Relaxed surfaces of Sn (Ia-3)

Miller indices refer to the conventional cell with roughly a = 8.0 Å. A slab's termination, or an adsorbate's site, needn't be the most stable one. Unless it was free, the lattice is the bulk crystal's, which may come from another functional.

A (211) slab (Sn32), relaxed in r2SCAN+rVV10 with the first 10 atoms held:
32
Lattice="6.8995 0 0 0 11.2668 0 0 0 27.2898" pbc="T T F"
Sn 1.827 6.791 11.351
Sn 2.772 4.476 12.687
Sn 6.427 1.66 12.977
Sn 1.827 0 13.355
Sn 1.417 8.45 13.645
Sn 5.482 8.45 13.645
Sn 5.072 5.633 13.935
Sn 0.472 3.974 14.313
Sn 4.127 1.157 14.603
Sn 5.072 10.11 15.939
Sn 6.833 4.841 7.715
Sn 3.05 4.584 7.967
Sn 1.158 1.872 8.272
Sn 1.266 7.335 8.455
Sn 0.428 10.225 9.047
Sn 4.127 7.173 9.483
Sn 6.113 2.644 10.295
Sn 3.237 2.767 10.355
Sn 6.192 5.53 10.703
Sn 2.704 11.121 10.655
Sn 5.12 9.565 10.913
Sn 1.779 7.335 16.377
Sn 0.707 0.104 16.587
Sn 4.195 5.78 16.635
Sn 3.663 2.867 16.934
Sn 0.787 2.989 16.994
Sn 2.772 9.727 17.807
Sn 6.472 6.675 18.242
Sn 5.633 9.565 18.835
Sn 5.742 3.761 19.018
Sn 3.85 1.049 19.323
Sn 0.067 0.793 19.575

A (201) slab (Sn48), relaxed in r2SCAN+rVV10 with the first 16 atoms held:
48
Lattice="7.9668 0 0 0 17.8144 0 0 0 24.2368" pbc="T T F"
Sn 3.165 4.247 10.703
Sn 4.802 13.154 10.703
Sn 3.165 8.541 11.021
Sn 4.802 17.448 11.021
Sn 7.149 5.71 11.435
Sn 0.818 14.617 11.435
Sn 0.818 1.098 11.752
Sn 7.149 10.005 11.752
Sn 0.818 7.809 12.484
Sn 7.149 16.717 12.484
Sn 7.149 3.197 12.802
Sn 0.818 12.104 12.802
Sn 3.165 0.366 13.216
Sn 4.802 9.273 13.216
Sn 3.165 4.661 13.534
Sn 4.802 13.568 13.534
Sn 6.088 7.265 7.366
Sn 1.879 16.172 7.366
Sn 7.15 2.883 7.731
Sn 0.816 11.79 7.731
Sn 4.132 0.186 7.992
Sn 3.835 9.094 7.992
Sn 1.212 7.638 8.626
Sn 6.755 16.546 8.626
Sn 0.877 0.777 8.87
Sn 7.09 9.685 8.87
Sn 0.772 4.828 9.223
Sn 7.195 13.735 9.223
Sn 5.193 2.312 9.928
Sn 4.857 6.445 9.888
Sn 2.773 11.22 9.928
Sn 3.11 15.352 9.888
Sn 4.857 2.463 14.348
Sn 5.193 6.595 14.309
Sn 3.11 11.37 14.348
Sn 2.773 15.502 14.309
Sn 0.772 4.079 15.014
Sn 7.195 12.986 15.014
Sn 0.877 8.13 15.367
Sn 7.09 17.037 15.367
Sn 1.212 1.269 15.611
Sn 6.755 10.176 15.611
Sn 4.132 8.721 16.245
Sn 3.835 17.628 16.245
Sn 7.15 6.024 16.506
Sn 0.816 14.931 16.506
Sn 6.088 1.642 16.87
Sn 1.879 10.55 16.87

A (110) slab (Sn48), relaxed in r2SCAN+rVV10 with the first 24 atoms held:
48
Lattice="6.8995 0 0 -2.2998 13.0098 0 0 0 31.1802" pbc="T T F"
Sn 2.772 5.837 11.616
Sn -1.827 12.342 11.616
Sn 4.127 1.916 12.773
Sn 5.072 4.589 12.773
Sn -0.472 8.421 12.773
Sn 0.472 11.093 12.773
Sn 6.427 0.668 13.931
Sn 1.827 7.173 13.931
Sn 1.827 2.294 14.433
Sn 4.127 8.799 14.433
Sn 1.417 4.879 15.59
Sn 5.482 4.879 15.59
Sn 0.883 11.384 15.59
Sn 3.717 11.384 15.59
Sn 2.772 0.958 16.747
Sn 5.072 7.463 16.747
Sn 5.072 2.584 17.25
Sn 0.472 9.089 17.25
Sn 0.472 1.336 18.407
Sn 1.827 5.169 18.407
Sn 2.772 7.841 18.407
Sn 4.127 11.674 18.407
Sn 4.127 3.921 19.564
Sn -0.472 10.425 19.564
Sn 3.899 11.676 6.957
Sn 6.064 1.452 7.79
Sn 0.892 6.364 8.647
Sn 5.076 4.094 8.72
Sn -0.965 11.046 9.01
Sn 1.818 11.938 8.992
Sn 3.129 8.021 9.77
Sn 3.776 1.687 9.941
Sn -0.897 8.266 9.897
Sn 0.914 1.734 10.034
Sn 0.347 4.383 10.934
Sn 2.828 10.536 11.265
Sn 1.772 12.231 19.916
Sn -0.347 5.375 20.246
Sn -0.914 8.024 21.146
Sn 3.123 8.07 21.239
Sn 0.897 1.491 21.283
Sn 3.771 1.736 21.41
Sn 2.781 10.829 22.188
Sn -1.335 11.721 22.17
Sn 6.007 3.393 22.533
Sn 1.823 5.663 22.46
Sn 0.835 8.305 23.39
Sn 0.7 11.091 24.223

A (510) slab (Sn56), relaxed in r2SCAN+rVV10 with the first 20 atoms held:
56
Lattice="7.9668 0 0 -3.9834 20.3115 0 0 0 24.9383" pbc="T T F"
Sn -0.818 17.326 10.725
Sn 3.165 9.193 10.767
Sn -3.165 18.931 11.046
Sn 0.818 10.798 11.088
Sn 4.802 0.921 11.506
Sn 4.802 13.099 11.549
Sn 7.149 2.525 11.827
Sn -0.818 14.704 11.869
Sn 3.165 4.827 12.288
Sn 3.165 17.005 12.33
Sn 0.818 6.431 12.608
Sn 0.818 18.61 12.651
Sn 0.818 0.6 13.111
Sn 4.802 8.733 13.069
Sn 3.165 2.204 13.432
Sn -0.818 10.337 13.39
Sn 3.165 12.639 13.85
Sn -0.818 4.506 13.892
Sn 4.802 6.11 14.213
Sn 0.818 14.243 14.171
Sn 7.37 1.607 7.273
Sn -1.615 12.837 7.683
Sn -2.003 18.905 8.188
Sn 0.849 17.791 8.26
Sn 3.259 7.436 8.421
Sn 5.08 2.788 8.525
Sn -0.279 9.272 8.831
Sn 3.412 12.773 8.764
Sn -2.874 15.241 9.13
Sn 2.86 1.191 9.308
Sn 2.603 19.913 9.301
Sn 0.673 3.039 9.466
Sn 1.135 5.863 9.574
Sn 0.542 13.312 9.693
Sn 5.403 10.827 9.83
Sn 2.279 15.726 9.786
Sn 4.695 5.321 9.901
Sn -1.259 7.274 10.727
Sn -2.724 16.163 14.211
Sn -0.712 18.116 15.038
Sn -1.42 12.609 15.108
Sn 1.704 7.711 15.152
Sn 3.441 10.124 15.246
Sn 2.849 17.573 15.365
Sn 7.294 0.085 15.472
Sn 5.106 1.934 15.63
Sn 1.38 3.524 15.638
Sn -1.109 8.196 15.808
Sn 4.263 14.164 16.107
Sn 0.571 10.663 16.174
Sn 2.887 0.337 16.413
Sn 0.724 16.001 16.518
Sn 5.986 4.531 16.75
Sn 3.135 5.645 16.678
Sn 5.598 10.599 17.255
Sn 0.597 1.518 17.666

A (211) slab (Sn32), relaxed in r2SCAN+rVV10 with the first 10 atoms held:
32
Lattice="6.8995 0 0 0 11.2668 0 0 0 26.9118" pbc="T T F"
Sn 0.472 9.607 11.351
Sn 4.127 6.791 11.641
Sn 5.072 4.476 12.977
Sn 1.827 1.66 13.267
Sn 4.127 0 13.645
Sn 0.883 8.45 13.935
Sn 3.717 8.45 13.935
Sn 0.472 5.633 14.225
Sn 2.772 3.974 14.603
Sn 6.427 1.157 14.893
Sn 2.755 8.391 7.186
Sn 5.482 9.282 7.748
Sn 6.295 0.787 7.786
Sn 4.356 3.023 7.78
Sn 4.063 5.954 8.315
Sn 2.115 1.306 8.497
Sn 2.812 10.008 9.628
Sn 6.401 7.311 9.82
Sn 1.872 5.632 10.234
Sn 5.273 2.88 10.579
Sn 5.169 0.016 10.699
Sn 1.237 2.836 10.71
Sn 0.363 10.039 16.294
Sn 3.057 11.175 16.593
Sn 4.03 7.4 16.671
Sn 6.378 5.732 16.847
Sn 3.127 2.825 17.194
Sn 6.002 2.879 17.177
Sn 5.053 9.706 18.168
Sn 1.6 7.161 18.294
Sn 0.953 1.355 18.874
Sn 1.403 4.301 19.077

A (413) slab (Sn56), relaxed in r2SCAN+rVV10 with the first 22 atoms held:
56
Lattice="6.8995 0 0 -2.2998 23.4537 0 0 0 24.6596" pbc="T T F"
Sn 1.827 11.783 10.446
Sn 4.127 5.437 10.586
Sn 1.417 1.353 10.767
Sn 5.482 1.353 10.767
Sn 0.472 20.723 10.949
Sn 2.772 14.377 11.088
Sn 4.127 10.293 11.27
Sn 2.772 22.181 11.827
Sn 4.127 18.097 12.009
Sn -0.472 11.751 12.148
Sn 0.883 7.668 12.33
Sn 3.717 7.668 12.33
Sn 5.072 3.584 12.511
Sn -1.827 20.691 12.651
Sn -0.472 16.608 12.832
Sn 0.472 5.042 13.39
Sn 1.827 0.958 13.571
Sn 1.827 18.066 13.711
Sn -0.883 13.982 13.892
Sn 3.182 13.982 13.892
Sn 0.472 9.898 14.074
Sn 2.772 3.552 14.213
Sn 1.42 22.495 7.135
Sn 3.338 4.578 7.815
Sn 3.518 12.629 7.83
Sn 1.123 10.361 7.9
Sn 6.314 5.283 8.443
Sn 2.915 7.721 8.422
Sn 3.124 15.816 8.402
Sn 4.976 9.933 8.484
Sn 3.654 1.607 8.582
Sn 0.441 18.71 8.805
Sn 3.381 21.232 8.981
Sn -0.798 22.424 9.026
Sn 4.397 18.432 9.157
Sn 0.153 7.908 9.54
Sn 5.356 13.906 9.783
Sn 0.477 16.043 10.071
Sn 1.395 4.263 10.404
Sn 3.205 11.072 14.256
Sn 1.823 22.746 14.589
Sn 6.143 1.429 14.876
Sn 4.446 7.427 15.119
Sn 4.803 20.357 15.503
Sn 3.097 16.365 15.634
Sn -1.081 17.556 15.678
Sn 1.859 20.079 15.854
Sn 0.946 13.728 16.078
Sn -0.376 5.402 16.175
Sn 1.685 7.614 16.237
Sn 5.185 10.053 16.216
Sn -0.825 22.973 16.258
Sn 1.082 2.706 16.829
Sn 3.477 4.974 16.759
Sn 1.262 10.757 16.845
Sn 0.88 16.294 17.524

A (332) slab (Sn48), relaxed in r2SCAN+rVV10 with the first 19 atoms held:
48
Lattice="11.2668 0 0 0 13.2115 0 0 0 24.3197" pbc="T T F"
Sn 4.476 7.667 10.34
Sn 5.633 5.051 10.386
Sn 2.817 11.978 10.537
Sn 8.45 4.837 10.84
Sn 6.791 9.147 11.037
Sn 5.633 11.764 10.992
Sn 3.974 2.863 11.189
Sn 1.66 4.343 11.887
Sn 10.11 11.27 12.038
Sn 0 8.654 12.084
Sn 8.45 2.37 12.236
Sn 2.817 8.44 12.539
Sn 0 2.155 12.69
Sn 1.157 12.751 12.736
Sn 9.607 6.466 12.887
Sn 7.293 7.946 13.585
Sn 4.476 1.662 13.737
Sn 5.633 12.257 13.783
Sn 2.817 5.973 13.934
Sn 5.571 5.743 7.432
Sn 2.869 7.667 7.93
Sn 3.213 4.059 8.054
Sn 7.024 3.182 8.212
Sn 1.46 10.483 8.346
Sn 9.913 3.814 8.514
Sn 7.553 10.611 8.479
Sn 8.181 7.642 8.87
Sn 2.829 1.25 8.986
Sn 0.939 5.52 9.268
Sn 11.068 8.258 9.263
Sn 9.941 12.164 9.29
Sn 0.008 1.532 9.67
Sn 7.518 0.678 10.03
Sn 5.683 5.563 13.66
Sn 8.533 12.218 14.356
Sn 6.911 2.986 14.536
Sn 3.86 10.132 14.759
Sn 11.206 9.068 15.141
Sn 1.328 11.591 15.386
Sn 0.227 2.649 15.533
Sn 10.222 5.274 15.461
Sn 3.117 3.506 15.622
Sn 8.407 9.632 15.733
Sn 5.738 8.173 16.161
Sn 1.269 6.787 16.35
Sn 10.358 0.118 16.514
Sn 5.65 5.102 16.66
Sn 8.359 3.608 16.975

A (411) slab (Sn48), relaxed in r2SCAN+rVV10 with the first 18 atoms held:
48
Lattice="11.2668 0 0 -5.6334 11.9502 0 0 0 25.2118" pbc="T T F"
Sn -1.66 5.038 10.561
Sn 1.66 10.895 10.896
Sn 2.817 0.036 11.281
Sn 0 0.51 11.449
Sn 4.476 7.694 11.5
Sn 6.791 1.601 11.834
Sn 0 8.785 11.885
Sn -2.817 9.259 12.053
Sn 3.974 10.35 12.438
Sn 1.66 4.256 12.773
Sn 8.45 5.347 13.159
Sn 5.633 5.821 13.327
Sn 4.476 1.055 13.377
Sn 1.157 6.912 13.712
Sn 0 2.146 13.763
Sn 8.45 2.62 13.931
Sn 3.974 3.711 14.316
Sn -3.974 9.567 14.651
Sn 1.208 3.171 7.723
Sn 5.288 2.243 8.009
Sn -1.855 8.714 8.198
Sn 2.646 10.169 8.193
Sn 1.845 0.435 8.343
Sn 7.908 1.167 8.713
Sn 7.349 5.439 8.727
Sn -1.08 11.444 8.934
Sn 2.985 6.963 9.08
Sn 5.429 10.448 9.06
Sn -0.931 2.481 9.565
Sn 0.12 7.07 9.593
Sn 6.948 8.128 9.878
Sn 2.736 4.118 10.039
Sn 5.614 3.969 10.557
Sn 0.019 10.637 14.655
Sn 2.897 10.488 15.173
Sn -1.315 6.478 15.334
Sn 0.931 0.175 15.647
Sn 5.514 7.536 15.619
Sn 2.649 7.643 16.132
Sn 0.204 4.158 16.152
Sn 6.713 3.162 16.277
Sn 3.359 1.488 16.499
Sn -1.716 9.167 16.484
Sn 9.422 2.221 16.869
Sn 2.988 4.437 17.019
Sn 7.488 5.892 17.014
Sn 5.979 0.413 17.203
Sn 4.425 11.435 17.489

A (431) slab (Sn56), relaxed in r2SCAN+rVV10 with the first 22 atoms held:
56
Lattice="6.8995 0 0 2.2998 23.4537 0 0 0 25.217" pbc="T T F"
Sn 8.727 22.045 10.725
Sn 1.827 14.965 10.767
Sn 6.427 16.664 10.864
Sn 2.772 1.377 11.228
Sn 0.472 3.077 11.325
Sn 2.772 19.45 11.367
Sn 0.883 5.863 11.827
Sn 3.717 5.863 11.827
Sn 4.127 8.65 12.33
Sn 4.127 15.73 12.288
Sn 1.827 10.349 12.427
Sn 7.372 18.517 12.79
Sn 5.072 13.136 12.929
Sn 5.072 20.216 12.887
Sn 5.482 23.003 13.39
Sn 8.317 23.003 13.39
Sn 6.427 9.416 13.85
Sn 6.427 2.336 13.892
Sn 4.127 4.035 13.989
Sn 2.772 12.202 14.352
Sn 7.372 13.902 14.45
Sn 7.372 6.822 14.492
Sn 6.329 6.385 7.439
Sn 2.937 8.42 7.889
Sn 3.121 11.378 8.017
Sn 8.44 16.192 8.027
Sn 0.546 1.886 8.157
Sn 3.961 14.164 8.51
Sn 6.294 18.482 8.481
Sn 1.473 4.629 8.563
Sn 4.303 5.077 9.102
Sn 3.62 17.766 9.244
Sn 4.117 22.93 9.24
Sn 5.028 2.369 9.715
Sn 7.575 7.847 9.7
Sn 5.047 9.316 9.712
Sn 6.131 20.966 10.06
Sn 1.407 12.129 10.205
Sn 5.425 12.186 10.201
Sn 3.775 16.68 15.016
Sn 7.793 16.737 15.012
Sn 3.068 7.9 15.157
Sn 1.872 3.043 15.502
Sn 4.152 19.55 15.505
Sn 8.524 21.019 15.517
Sn 5.082 5.936 15.977
Sn 5.579 11.1 15.973
Sn 2.597 0.335 16.115
Sn 5.427 0.783 16.654
Sn 2.905 10.385 16.736
Sn 5.238 14.702 16.707
Sn 6.354 3.526 17.06
Sn 7.659 12.674 17.19
Sn 6.078 17.488 17.2
Sn 6.262 20.446 17.328
Sn 2.87 22.481 17.778

A (100) slab (Sn24), relaxed in r2SCAN+rVV10 with the first 8 atoms held:
24
Lattice="7.9668 0 0 0 7.9668 0 0 0 23.8833" pbc="T T F"
Sn 4.802 0.818 11.123
Sn 3.165 3.165 11.123
Sn 7.149 4.802 11.123
Sn 0.818 7.149 11.123
Sn 7.149 0.818 12.76
Sn 0.818 3.165 12.76
Sn 4.802 4.802 12.76
Sn 3.165 7.149 12.76
Sn 7.027 7.478 6.755
Sn 3.507 0.155 6.95
Sn 0.58 5.16 7.55
Sn 4.623 2.511 8.125
Sn 1.081 0.559 8.633
Sn 3.176 4.918 8.766
Sn 7.362 2.936 8.878
Sn 5.336 6.8 9.074
Sn 2.746 1.123 14.908
Sn 1.071 4.988 15.025
Sn 4.649 3.266 15.193
Sn 7.209 7.211 15.164
Sn 7.381 2.755 15.765
Sn 4.424 6.889 15.761
Sn 0.847 0.668 17.132
Sn 3.085 4.738 17.144

A (431) slab (Sn56), relaxed in r2SCAN+rVV10 with the first 20 atoms held:
56
Lattice="6.8995 0 0 2.2998 23.4537 0 0 0 24.7567" pbc="T T F"
Sn 4.127 15.73 10.725
Sn 4.127 8.65 10.767
Sn 1.827 10.349 10.864
Sn 7.372 18.517 11.228
Sn 5.072 20.216 11.325
Sn 5.072 13.136 11.367
Sn 5.482 23.003 11.827
Sn 8.317 23.003 11.827
Sn 6.427 2.336 12.33
Sn 6.427 9.416 12.288
Sn 4.127 4.035 12.427
Sn 2.772 12.202 12.79
Sn 7.372 6.822 12.929
Sn 7.372 13.902 12.887
Sn 3.717 16.688 13.39
Sn 7.782 16.688 13.39
Sn 1.827 3.101 13.85
Sn 4.127 19.475 13.892
Sn 8.727 21.174 13.989
Sn 5.072 5.888 14.352
Sn 6.066 18.189 6.826
Sn 5.384 4.851 7.947
Sn 5.35 1.856 7.968
Sn 3.806 9.862 8.005
Sn 3.522 17.219 8.101
Sn 6.1 7.649 8.439
Sn 1.655 12.078 8.436
Sn 6.144 20.647 8.442
Sn 4.445 22.927 8.476
Sn 8.64 22.087 9.094
Sn 6.567 16.681 9.237
Sn 5.887 11.383 9.277
Sn 0.496 3.02 9.734
Sn 2.775 19.454 9.781
Sn 3.146 1.833 9.94
Sn 1.55 14.56 10.016
Sn 3.73 5.796 10.157
Sn 0.844 5.883 10.164
Sn 2.93 7.789 14.128
Sn 2.688 0.395 14.534
Sn 5.913 10.482 14.95
Sn 3.055 10.486 15.036
Sn 5.357 1.383 15.147
Sn 3.721 14.589 15.389
Sn 6.34 13.339 15.475
Sn 6.375 20.392 15.602
Sn 1.061 6.791 16.105
Sn 7.526 17.382 16.178
Sn 2.739 22.928 16.166
Sn 4.612 17.365 16.384
Sn 5.201 3.957 16.548
Sn 1.422 3.978 16.595
Sn 2.613 19.538 16.843
Sn 1.213 11.18 17.142
Sn 6.297 8.817 17.342
Sn 1.463 14.407 17.277

A (310) slab (Sn40), relaxed in r2SCAN+rVV10 with the first 14 atoms held:
40
Lattice="7.9668 0 0 -3.9834 12.5967 0 0 0 26.5839" pbc="T T F"
Sn -0.818 11.112 11.144
Sn 4.802 6.816 11.436
Sn 7.149 0.742 11.886
Sn 0.818 9.042 12.179
Sn 4.802 2.295 12.403
Sn 3.165 10.595 12.696
Sn 0.818 4.521 13.146
Sn 3.165 0.225 13.438
Sn 3.165 6.074 13.663
Sn 0.818 1.777 13.956
Sn -0.818 8.3 14.405
Sn 4.802 4.004 14.698
Sn 4.802 9.853 14.923
Sn -0.818 5.556 15.215
Sn 5.727 5.621 7.92
Sn 4.062 2.055 8.339
Sn 2.948 10.227 8.297
Sn -2.128 11.397 8.3
Sn -1.349 8.329 8.381
Sn 3.184 5.737 9.285
Sn 0.82 1.409 9.545
Sn 6.482 3.183 9.543
Sn 1.298 7.932 9.528
Sn 1.305 12.305 9.552
Sn 4.733 9.555 10.554
Sn 2.6 3.341 10.771
Sn -0.582 5.717 10.793
Sn 0.977 12.18 15.671
Sn 2.617 7.227 16.254
Sn 7.402 0.974 16.387
Sn 2.605 2.956 16.429
Sn 0.662 9.448 16.593
Sn -2.327 11.713 16.972
Sn 5.396 7.077 17.387
Sn 0.933 5.07 17.472
Sn 4.97 4.125 17.79
Sn 3.623 9.636 17.839
Sn 3.794 0.845 18.063
Sn -0.588 2.784 18.703
Sn -1.298 9.395 18.814

A (310) slab (Sn56), relaxed in r2SCAN+rVV10 with the first 14 atoms held:
56
Lattice="7.9668 0 0 -3.9834 12.5967 0 0 0 31.6225" pbc="T T F"
Sn 3.165 6.074 13.663
Sn 0.818 1.777 13.956
Sn -0.818 8.3 14.405
Sn 4.802 4.004 14.698
Sn 4.802 9.853 14.923
Sn -0.818 5.556 15.215
Sn 0.818 12.079 15.665
Sn 3.165 7.783 15.958
Sn 7.149 1.035 16.182
Sn 0.818 9.335 16.475
Sn 3.165 3.262 16.925
Sn -3.165 11.562 17.217
Sn 0.818 4.814 17.442
Sn 3.165 0.517 17.735
Sn 5.825 5.554 7.702
Sn 4.013 1.905 8.261
Sn 2.99 10.259 8.431
Sn -2.059 11.173 8.519
Sn -1.326 8.136 8.715
Sn 3.351 5.703 9.228
Sn 0.854 1.377 9.396
Sn 6.455 3.134 9.373
Sn 1.486 7.891 9.393
Sn 1.169 12.201 9.634
Sn 2.621 3.326 10.682
Sn -0.732 5.676 10.714
Sn 4.519 9.756 10.959
Sn 4.749 6.897 11.442
Sn -0.751 10.873 11.399
Sn 7.157 0.699 11.752
Sn 1.003 8.689 12.195
Sn 4.872 2.444 12.302
Sn 0.892 4.511 12.944
Sn 2.795 10.784 13.142
Sn 3.235 0.326 13.405
Sn 5.252 6.81 17.649
Sn -0.752 2.673 18.499
Sn -1.083 9.026 18.666
Sn 4.884 4.266 19.069
Sn 3.039 10.501 19.262
Sn 0.722 6.87 19.42
Sn 3.468 7.68 19.922
Sn 0.973 12.447 19.925
Sn 1.34 1.671 20.261
Sn -1.118 5.469 21.255
Sn 3.574 3.256 21.468
Sn -1.523 9.622 21.537
Sn -3.513 11.771 21.504
Sn 6.084 1.646 22.05
Sn 1.445 9.845 22.033
Sn 1.244 6.88 22.469
Sn 4.896 7.248 22.473
Sn 0.455 3.448 22.667
Sn -0.312 12.307 22.662
Sn 3.12 5.04 23.753
Sn 2.645 11.894 23.873

A (301) slab (Sn40), relaxed in r2SCAN+rVV10 with the first 16 atoms held:
40
Lattice="7.9668 0 0 3.9834 12.5967 0 0 0 27.9116" pbc="T T F"
Sn 7.149 12.079 11.661
Sn 7.149 7.783 11.954
Sn 7.149 1.035 12.179
Sn 3.165 9.335 12.471
Sn 8.785 3.262 12.921
Sn 4.802 11.562 13.214
Sn 4.802 4.814 13.438
Sn 4.802 0.517 13.731
Sn 3.165 7.041 14.181
Sn 3.165 2.744 14.473
Sn 7.149 8.593 14.698
Sn 7.149 4.296 14.991
Sn 8.785 10.82 15.44
Sn 8.785 6.523 15.733
Sn 4.802 12.372 15.958
Sn 4.802 8.075 16.25
Sn 8.077 9.77 7.908
Sn 1.235 2.404 8.103
Sn 9.06 12.316 8.722
Sn 3.177 5.993 9.208
Sn 7.773 0.26 9.395
Sn 5.669 10.623 9.386
Sn 3.425 1.783 9.935
Sn 7.76 3.947 10.079
Sn 4.727 8.127 10.439
Sn 4.925 4.144 10.639
Sn 8.809 9.876 10.829
Sn 9.338 5.906 11.599
Sn 6.595 1.652 16.313
Sn 11.108 10.279 17.082
Sn 3.041 3.414 17.273
Sn 7.223 12.027 17.472
Sn 8.173 3.611 17.833
Sn 4.542 5.775 17.977
Sn 8.161 7.298 18.516
Sn 6.281 9.531 18.525
Sn 4.79 1.565 18.704
Sn 2.891 7.839 19.19
Sn 6.732 5.154 19.808
Sn 3.874 10.385 20.003

A (301) slab (Sn56), relaxed in r2SCAN+rVV10 with the first 16 atoms held:
56
Lattice="7.9668 0 0 3.9834 12.5967 0 0 0 32.9503" pbc="T T F"
Sn 3.165 7.041 14.181
Sn 3.165 2.744 14.473
Sn 7.149 8.593 14.698
Sn 7.149 4.296 14.991
Sn 8.785 10.82 15.44
Sn 8.785 6.523 15.733
Sn 4.802 12.372 15.958
Sn 4.802 8.075 16.25
Sn 7.149 2.002 16.7
Sn 11.132 10.302 16.993
Sn 3.165 3.554 17.217
Sn 7.149 11.854 17.51
Sn 4.802 5.781 17.96
Sn 4.802 1.484 18.252
Sn 8.785 7.333 18.477
Sn 8.785 3.037 18.77
Sn 8.102 9.656 7.912
Sn 1.21 2.356 8.078
Sn 9 12.229 8.745
Sn 7.77 0.115 9.212
Sn 3.145 5.966 9.228
Sn 5.639 10.495 9.289
Sn 3.336 1.689 9.963
Sn 7.662 3.833 10.056
Sn 4.675 8.097 10.467
Sn 4.849 4.05 10.639
Sn 8.77 9.762 10.838
Sn 9.245 5.788 11.523
Sn 7.045 11.927 11.635
Sn 7.198 1.006 11.963
Sn 7.093 7.655 11.962
Sn 3.135 9.344 12.483
Sn 8.781 3.247 12.945
Sn 4.753 11.57 13.274
Sn 4.807 4.818 13.423
Sn 4.82 0.513 13.637
Sn 7.13 9.564 19.313
Sn 7.143 5.26 19.528
Sn 11.181 11.104 19.676
Sn 3.17 6.831 20.005
Sn 0.849 0.733 20.467
Sn 4.857 2.423 20.988
Sn 4.752 9.071 20.987
Sn 8.888 10.747 21.315
Sn 2.705 4.289 21.427
Sn 3.18 0.316 22.112
Sn 7.102 6.028 22.311
Sn 7.275 1.981 22.483
Sn 4.288 6.244 22.894
Sn 8.615 8.389 22.987
Sn 8.805 4.112 23.722
Sn 4.18 9.963 23.739
Sn 10.295 12.179 23.661
Sn 6.934 10.445 24.205
Sn 2.773 7.721 24.873
Sn 3.849 0.421 25.038

A (210) slab (Sn48), relaxed in r2SCAN+rVV10 with the first 16 atoms held:
48
Lattice="7.9668 0 0 0 17.8144 0 0 0 24.2368" pbc="T T F"
Sn 7.149 4.247 10.703
Sn 4.802 13.154 10.703
Sn 4.802 8.541 11.021
Sn 7.149 17.448 11.021
Sn 4.802 5.71 11.435
Sn 7.149 14.617 11.435
Sn 4.802 1.098 11.752
Sn 7.149 10.005 11.752
Sn 0.818 7.809 12.484
Sn 3.165 16.717 12.484
Sn 0.818 3.197 12.802
Sn 3.165 12.104 12.802
Sn 0.818 0.366 13.216
Sn 3.165 9.273 13.216
Sn 3.165 4.661 13.534
Sn 0.818 13.568 13.534
Sn 5.431 5.252 6.976
Sn 6.52 14.159 6.976
Sn 7 2.99 8.163
Sn 4.95 11.897 8.163
Sn 4.766 1.24 8.609
Sn 7.184 10.147 8.609
Sn 0.742 0.559 8.655
Sn 6.627 7.331 8.678
Sn 3.241 9.466 8.655
Sn 5.323 16.238 8.678
Sn 3.36 4.901 9.082
Sn 0.623 13.808 9.082
Sn 1.016 6.36 9.979
Sn 2.968 15.267 9.979
Sn 2.533 2.33 10.178
Sn 1.451 11.237 10.178
Sn 6.516 6.577 14.059
Sn 5.434 15.484 14.059
Sn 4.999 2.547 14.257
Sn 6.951 11.454 14.257
Sn 7.343 4.006 15.155
Sn 4.607 12.913 15.155
Sn 2.643 1.576 15.559
Sn 0.783 7.668 15.628
Sn 4.725 8.348 15.582
Sn 1.34 10.483 15.559
Sn 3.201 16.575 15.628
Sn 7.225 17.255 15.582
Sn 3.017 5.917 16.074
Sn 0.967 14.824 16.074
Sn 1.447 3.656 17.261
Sn 2.536 12.563 17.261

A (312) slab (Sn40), relaxed in r2SCAN+rVV10 with the first 14 atoms held:
40
Lattice="6.8995 0 0 2.2998 17.2103 0 0 0 25.8008" pbc="T T F"
Sn 1.827 9.001 10.961
Sn 6.427 15.333 11.398
Sn 2.772 2.206 11.588
Sn 8.727 13.775 12.083
Sn 5.072 0.648 12.273
Sn 2.772 6.98 12.711
Sn 5.482 11.064 12.9
Sn 8.317 11.064 12.9
Sn 4.127 15.147 13.09
Sn 6.427 4.269 13.528
Sn 5.072 8.353 13.718
Sn 1.827 2.711 14.212
Sn 7.372 6.794 14.402
Sn 5.072 13.127 14.84
Sn 2.041 4.366 7.779
Sn 2.689 16.081 8.217
Sn 3.899 2.235 8.618
Sn 6.731 2.812 8.964
Sn 5.436 16.645 8.983
Sn 4.087 8.869 9.082
Sn 7.835 11.352 9.352
Sn 3.008 13.43 9.474
Sn 5.015 11.433 10.062
Sn 2.999 4.923 10.528
Sn 0.576 0.571 10.656
Sn 5.869 4.854 10.797
Sn 6.101 7.709 10.809
Sn 5.63 0.063 15.004
Sn 7.698 14.419 14.992
Sn 4.024 4.346 15.145
Sn 3.9 17.205 15.273
Sn 1.885 10.694 15.739
Sn 3.892 8.698 16.327
Sn 5.964 10.775 16.449
Sn 2.812 13.258 16.719
Sn 4.768 2.105 16.837
Sn 1.463 5.483 16.817
Sn 0.7 2.682 17.183
Sn 4.211 6.046 17.584
Sn 2.558 0.552 18.022
